Relaxed point defects in Sc3Fe3InGa8 (Pm-3m)

Each is one defect in a periodic cell, named by the atoms that it adds and removes. Nearby atoms may have rearranged, and its site needn't be the most stable one. Unless it was free, the lattice is the bulk crystal's, which may come from another functional.

One Sc vacancy (Fe12Ga32In4Sc11, net moment 0.1 μB), relaxed in r2SCAN:
59
Lattice="6.2178 6.2178 0 6.2178 -6.2178 0 0 0 -12.3802" pbc="T T T"
Sc 3.132 3.109 -12.359
Sc 9.303 3.109 -12.359
Fe 6.218 3.109 -12.303
Ga 1.318 -1.277 -11.048
Ga 11.118 -1.277 -11.048
Ga 4.9 1.277 -11.048
Ga 7.535 1.277 -11.048
Ga 4.931 -4.742 -10.928
Ga 7.504 -4.742 -10.928
Ga 4.931 -1.476 -10.928
Ga 7.504 -1.476 -10.928
Fe 6.218 -6.193 -9.294
In 3.125 -3.109 -9.283
In 9.31 -3.109 -9.283
Sc 3.109 0 -9.28
Fe 6.218 -0.025 -9.294
Sc 9.327 0 -9.28
Sc 6.218 3.109 -9.286
Ga 4.937 -4.748 -7.635
Ga 7.498 -4.748 -7.635
Ga 4.937 -1.469 -7.635
Ga 7.498 -1.469 -7.635
Ga 1.301 -1.278 -7.521
Ga 11.135 -1.278 -7.521
Ga 4.917 1.278 -7.521
Ga 7.519 1.278 -7.521
Fe 3.109 0 -6.273
Fe 9.327 0 -6.273
Sc 3.137 3.109 -6.219
Fe 6.218 3.109 -6.187
Sc 9.299 3.109 -6.219
Fe 6.218 -3.109 -6.1
Ga 1.329 -1.308 -4.876
Ga 4.881 -1.311 -4.915
Ga 7.554 -1.311 -4.915
Ga 11.106 -1.308 -4.876
Ga 1.336 1.311 -4.915
Ga 4.889 1.308 -4.876
Ga 7.547 1.308 -4.876
Ga 11.099 1.311 -4.915
Fe 6.218 -6.204 -3.096
In 3.116 -3.109 -3.099
Sc 6.218 -3.109 -3.133
In 9.32 -3.109 -3.099
Sc 3.109 0 -3.082
Fe 6.218 -0.014 -3.096
Sc 9.327 0 -3.082
Sc 6.218 3.109 -3.103
Ga 4.905 -4.879 -1.29
Ga 7.53 -4.879 -1.29
Ga 4.905 -1.338 -1.29
Ga 7.53 -1.338 -1.29
Ga 4.907 1.321 -1.309
Ga 7.529 1.321 -1.309
Ga 4.907 4.896 -1.309
Ga 7.529 4.896 -1.309
Fe 6.218 -3.109 -0.008
Fe 3.109 0 -0.013
Fe 9.327 0 -0.013

One Fe vacancy (Fe11Ga32In4Sc12, net moment 1.5 μB), relaxed in r2SCAN:
59
Lattice="6.2178 6.2178 0 6.2178 -6.2178 0 0 0 -12.3802" pbc="T T T"
Fe 6.218 -3.12 -12.331
Fe 6.218 3.12 -12.331
Ga 4.887 -1.316 -11.084
Ga 7.548 -1.316 -11.084
Ga 4.887 1.316 -11.084
Ga 7.548 1.316 -11.084
Ga 1.314 -1.304 -11.022
Ga 11.121 -1.304 -11.022
Ga 1.314 1.304 -11.022
Ga 11.121 1.304 -11.022
In 3.109 -3.109 -9.285
Sc 6.218 -3.038 -9.293
Sc 3.179 0 -9.277
Fe 6.218 0 -9.285
Sc 9.256 0 -9.277
Sc 6.218 3.038 -9.293
In 3.109 3.109 -9.285
Ga 4.913 -4.904 -7.549
Ga 7.522 -4.904 -7.549
Ga 4.901 -1.331 -7.486
Ga 7.534 -1.331 -7.486
Ga 4.901 1.331 -7.486
Ga 7.534 1.331 -7.486
Ga 4.913 4.904 -7.549
Ga 7.522 4.904 -7.549
Sc 3.109 -3.109 -6.178
Fe 6.218 -3.126 -6.167
Fe 3.098 0 -6.239
Fe 9.338 0 -6.239
Sc 3.109 3.109 -6.178
Fe 6.218 3.126 -6.167
Ga 1.325 -1.313 -4.88
Ga 4.887 -1.321 -4.857
Ga 7.549 -1.321 -4.857
Ga 11.111 -1.313 -4.88
Ga 1.325 1.313 -4.88
Ga 4.887 1.321 -4.857
Ga 7.549 1.321 -4.857
Ga 11.111 1.313 -4.88
In 3.109 -3.109 -3.095
Sc 6.218 -3.123 -3.098
Fe 0 0 -3.095
Sc 3.094 0 -3.092
Fe 6.218 0 -3.095
Sc 9.341 0 -3.092
In 3.109 3.109 -3.095
Sc 6.218 3.123 -3.098
Ga 4.905 -4.893 -1.311
Ga 7.531 -4.893 -1.311
Ga 4.896 -1.331 -1.333
Ga 7.539 -1.331 -1.333
Ga 4.896 1.331 -1.333
Ga 7.539 1.331 -1.333
Ga 4.905 4.893 -1.311
Ga 7.531 4.893 -1.311
Sc 3.109 -3.109 -0.013
Fe 3.092 0 -0.023
Fe 9.344 0 -0.023
Sc 3.109 3.109 -0.013

One In vacancy (Fe12Ga32In3Sc12, net moment 0.4 μB), relaxed in r2SCAN:
59
Lattice="6.2178 6.2178 0 6.2178 -6.2178 0 0 0 -12.3802" pbc="T T T"
Sc 3.109 -3.109 -12.35
Fe 6.24 -3.109 -12.312
Fe 6.196 3.109 -12.312
Ga 1.3 -1.284 -11.071
Ga 4.917 -1.284 -11.071
Ga 7.518 1.284 -11.071
Ga 11.135 1.284 -11.071
Ga 7.608 -1.36 -10.994
Ga 11.045 -1.36 -10.994
Ga 1.39 1.36 -10.994
Ga 4.828 1.36 -10.994
In 3.109 -3.109 -9.285
Sc 6.173 -3.109 -9.303
Fe 0 0 -9.285
Sc 3.109 -0.045 -9.267
Fe 6.218 0 -9.285
Sc 9.327 0.045 -9.267
Sc 6.263 3.109 -9.303
Ga 7.578 -4.828 -7.577
Ga 7.578 -1.39 -7.577
Ga 4.857 1.39 -7.577
Ga 4.857 4.828 -7.577
Ga 4.933 -4.917 -7.5
Ga 4.933 -1.3 -7.5
Ga 7.502 1.3 -7.5
Ga 7.502 4.917 -7.5
Fe 3.109 0.022 -6.259
Fe 9.327 -0.022 -6.259
Sc 3.109 -3.109 -6.22
Fe 6.222 -3.109 -6.157
Sc 3.109 3.109 -6.176
Fe 6.214 3.109 -6.157
Ga 1.335 -1.317 -4.87
Ga 4.883 -1.317 -4.87
Ga 7.537 -1.311 -4.893
Ga 11.117 -1.311 -4.893
Ga 1.319 1.311 -4.893
Ga 4.899 1.311 -4.893
Ga 7.552 1.317 -4.87
Ga 11.101 1.317 -4.87
In 3.109 -3.109 -3.095
Sc 6.233 -3.109 -3.098
Fe 0 0 -3.095
Sc 3.109 0.015 -3.092
Fe 6.218 0 -3.095
Sc 9.327 -0.015 -3.092
In 3.109 3.109 -3.095
Sc 6.203 3.109 -3.098
Ga 4.901 -4.883 -1.32
Ga 7.528 -4.899 -1.297
Ga 4.901 -1.335 -1.32
Ga 7.528 -1.319 -1.297
Ga 4.907 1.319 -1.297
Ga 7.535 1.335 -1.32
Ga 4.907 4.899 -1.297
Ga 7.535 4.883 -1.32
Fe 3.109 0.004 -0.033
Fe 9.327 -0.004 -0.033
Sc 3.109 3.109 -0.014

One Ga vacancy (Fe12Ga31In4Sc12, net moment 0.2 μB), relaxed in r2SCAN:
59
Lattice="6.2178 6.2178 0 6.2178 -6.2178 0 0 0 -12.3802" pbc="T T T"
Fe 6.191 -3.088 -12.352
Sc 9.327 3.102 -12.368
Fe 6.224 3.113 -12.329
Ga 5.074 -4.933 -11.093
Ga 4.9 -1.308 -11.066
Ga 11.095 -1.33 -11.066
Ga 1.3 -1.172 -11.085
Ga 7.565 -1.364 -11.044
Ga 4.843 1.336 -11.036
Ga 7.533 1.305 -11.049
Sc 6.215 -3.122 -9.309
Fe 0.007 0.005 -9.284
Sc 3.094 -0.01 -9.29
Fe 6.217 -0.003 -9.286
Sc 9.356 0.005 -9.282
In 3.069 3.06 -9.332
Sc 6.225 3.135 -9.295
In 9.326 3.097 -9.316
Ga 7.564 -4.857 -7.562
Ga 4.914 -4.892 -7.509
Ga 1.314 -1.314 -7.504
Ga 4.906 -1.325 -7.514
Ga 7.546 -1.333 -7.528
Ga 4.898 1.338 -7.523
Ga 7.536 1.332 -7.526
Ga 4.888 4.871 -7.504
Sc 3.111 -3.105 -6.198
Sc 9.334 -3.097 -6.18
Fe 3.113 0.002 -6.238
Fe 9.33 0.009 -6.236
Fe 6.221 -3.105 -6.146
Fe 6.223 3.113 -6.142
Ga 1.334 -1.31 -4.863
Ga 4.885 -1.314 -4.853
Ga 7.546 -1.313 -4.873
Ga 11.109 -1.309 -4.86
Ga 1.335 1.316 -4.888
Ga 4.883 1.314 -4.868
Ga 7.543 1.316 -4.875
Ga 11.108 1.317 -4.868
Fe 6.23 -6.199 -3.084
In 3.114 -3.1 -3.098
Sc 6.247 -3.133 -3.102
In 9.323 -3.111 -3.079
Sc 3.079 0.032 -3.068
Fe 6.223 0.007 -3.099
Sc 9.323 0 -3.09
Sc 6.218 3.109 -3.109
Ga 4.903 -1.323 -1.358
Ga 4.891 -4.885 -1.329
Ga 7.532 -1.324 -1.318
Ga 4.905 1.337 -1.313
Ga 7.532 1.332 -1.321
Ga 4.901 4.887 -1.323
Ga 7.528 4.884 -1.321
Ga 7.481 -4.923 -1.114
Fe 3.109 -0.008 -0.046
Fe 9.334 0.012 -0.036
Sc 3.088 3.088 0
